Relaxed structures: Cu2Al3 with Pt on 4 of 8 Cu sites

The cell and atoms relaxed within their starting symmetry. The learned potential PET-MAD chose the sites of any additives.

The crystal (Al3CuPt), relaxed in r2SCAN:
{"group": "P3m1", "cell": {"a": 4.203, "c": 5.034}, "sites": [["Al", "1a", 0, 0, 0.9863], ["Al", "1b", "1/3", "2/3", 0.3565], ["Al", "1c", "2/3", "1/3", 0.6462], ["Cu", "1c", "2/3", "1/3", 0.1604], ["Pt", "1b", "1/3", "2/3", 0.8507]]}
